Relaxed surfaces of MnGa2Cl8 (Pc)

Miller indices refer to the conventional cell with roughly a = 6.9 Å, b = 6.8 Å, c = 12.7 Å, beta = 92.7°. A slab's termination, or an adsorbate's site, needn't be the most stable one. Unless it was free, the lattice is the bulk crystal's, which may come from another functional.

A (010) slab (32 Cl, 8 Ga and 4 Mn atoms, net moment 20 μB), relaxed in r2SCAN+rVV10+U with the first 22 atoms held:
44
Lattice="6.9751 0 0 -0.6321 12.6117 0 0 0 28.2344" pbc="T T F"
Cl 3.876 2.253 11.387
Ga 5.692 3.337 11.38
Cl 5.242 11.675 11.376
Cl 0.081 8.626 11.482
Cl 2.014 5.599 11.617
Mn -0.305 6.34 12.515
Cl 6.415 3.918 13.396
Cl 2.712 10.286 13.525
Cl 1.402 0.697 13.691
Ga 2.767 5.817 13.687
Cl 4.561 7.118 13.687
Cl 4.877 0.812 14.547
Cl 1.086 7.003 14.544
Ga 2.451 12.123 14.547
Cl 3.028 3.98 14.709
Cl 6.099 10.224 14.838
Mn 0.011 0.034 15.719
Cl 1.698 11.905 16.618
Cl 0.397 2.32 16.752
Cl 3.56 8.559 16.847
Cl 5.558 5.369 16.858
Ga 5.376 9.643 16.855
Cl 2.743 10.31 7.097
Cl 1.407 0.708 7.306
Cl 4.871 0.83 8.128
Ga 2.454 12.119 8.15
Cl 6.109 10.232 8.454
Mn 0.005 0.026 9.322
Cl 1.704 11.904 10.224
Cl 0.393 2.319 10.359
Cl 3.582 8.537 10.418
Cl 5.54 5.36 10.464
Ga 5.381 9.644 10.459
Cl 3.899 2.231 17.817
Ga 5.697 3.338 17.775
Cl 5.224 11.666 17.77
Cl 0.077 8.625 17.875
Cl 2.02 5.598 18.011
Mn -0.311 6.332 18.912
Cl 6.425 3.927 19.781
Ga 2.77 5.813 20.084
Cl 4.555 7.136 20.107
Cl 1.091 7.014 20.928
Cl 3.059 4.004 21.137

A (011) slab (32 Cl, 8 Ga and 4 Mn atoms, net moment 20 μB), relaxed in r2SCAN+rVV10+U with the first 16 atoms held:
44
Lattice="6.9751 0 0 -0.6321 14.1359 0 0 0 25.8177" pbc="T T F"
Mn 6.67 4.938 10.872
Mn 6.354 12.001 10.882
Cl 0.081 7.444 10.983
Cl 1.698 10.934 11.349
Ga 2.767 3.942 11.681
Cl 3.028 1.842 11.764
Cl 4.561 5.103 12.269
Cl 5.242 10.212 12.265
Cl -0.235 13.573 12.837
Cl 1.086 4.613 12.981
Cl 2.712 8.003 13.555
Cl 3.244 13.053 13.716
Ga 5.06 14.023 14.199
Cl 5.558 2.11 14.308
Cl 6.099 7.354 14.699
Cl 0.77 10.624 15.068
Cl 0.409 2.253 7.159
Cl 2.762 10.95 7.855
Cl 3.863 1.907 8.105
Ga 5.782 2.752 8.452
Cl 5.583 5.01 8.648
Cl 6.122 10.256 9.003
Cl 0.764 13.527 9.423
Ga 2.455 12.102 9.594
Cl 2.031 4.721 9.767
Cl 3.565 7.87 10.036
Cl 4.247 13.239 10.247
Ga 5.392 8.815 10.496
Cl 6.41 2.427 10.619
Ga 2.484 9.199 15.274
Cl 2.026 1.798 15.438
Cl 3.508 5.063 15.891
Cl 4.255 10.364 15.986
Ga 5.379 5.951 16.278
Cl 5.775 13.643 16.283
Mn 6.357 9.074 16.372
Mn 6.657 2.047 16.537
Cl 0.06 4.588 16.745
Cl 1.678 8.21 17.116
Ga 2.758 1.068 17.382
Cl 2.397 13.106 17.566
Cl 4.555 2.213 18.006
Cl 5.3 7.448 17.966
Cl 1.074 1.768 18.67

A (110) slab (48 Cl, 12 Ga and 6 Mn atoms, net moment 30 μB), relaxed in r2SCAN+rVV10+U with the first 41 atoms held:
66
Lattice="9.4562 0 0 -0.4663 12.619 0 0 0 31.4053" pbc="T T F"
Cl 6.163 5.373 11.554
Cl 8.083 8.325 11.847
Cl 1.856 9.981 12.135
Cl 4.312 0.436 12.505
Cl 7.692 1.992 12.529
Mn 1.45 12.374 13.039
Cl 0.093 5.091 13.095
Cl 3.503 6.724 13.134
Ga -0.039 9.366 13.114
Ga 5.321 5.522 13.596
Cl 5.389 9.994 13.59
Ga 9.036 3.034 13.785
Cl 8.707 11.378 13.761
Cl 1.503 2.005 14.138
Ga 4.507 11.81 14.23
Cl 4.823 3.655 14.464
Cl 6.644 6.782 14.851
Cl 0.517 8.286 14.96
Cl 2.553 11.558 15.241
Mn 8.991 5.985 15.384
Cl 6.297 0.451 15.485
Cl 8.208 3.548 15.779
Cl 1.852 5.214 16.261
Cl 3.772 8.166 16.554
Cl 7.001 9.821 16.842
Cl 0.001 0.277 17.212
Cl 3.381 1.833 17.236
Mn 6.594 12.215 17.746
Cl 5.238 4.931 17.802
Cl 8.648 6.565 17.841
Ga 5.106 9.207 17.821
Ga 1.01 5.363 18.303
Cl 1.078 9.835 18.297
Ga 4.725 2.875 18.492
Cl 4.395 11.218 18.468
Cl 6.648 1.845 18.845
Ga 0.196 11.651 18.937
Cl 0.511 3.496 19.171
Cl 2.333 6.623 19.558
Cl 5.662 8.127 19.667
Cl 7.698 11.399 19.948
Cl 2.738 8.572 7.135
Cl 5.846 10.47 7.436
Cl 2.416 2.318 7.661
Cl 8.268 0.731 8.042
Cl 4.218 5.423 8.389
Ga 4.013 9.671 8.405
Cl 0.049 10.264 8.786
Mn 5.58 12.565 8.913
Ga 3.615 3.374 9.047
Cl 3.297 11.654 9.152
Cl 5.533 2.318 9.464
Ga 8.694 12.027 9.627
Cl 4.64 8.563 10.22
Cl 1.09 0.672 10.761
Mn 3.999 6.209 10.78
Cl 6.824 11.627 10.785
Cl 2.729 3.967 10.975
Cl 1.933 0.208 20.187
Mn 4.711 5.771 20.217
Cl 3.899 3.353 20.471
Cl 7.035 5.134 20.873
Cl 4.367 6.362 22.559
Ga 6.485 5.64 23.03
Cl 7.662 7.289 23.65
Cl 6.378 3.85 24.154
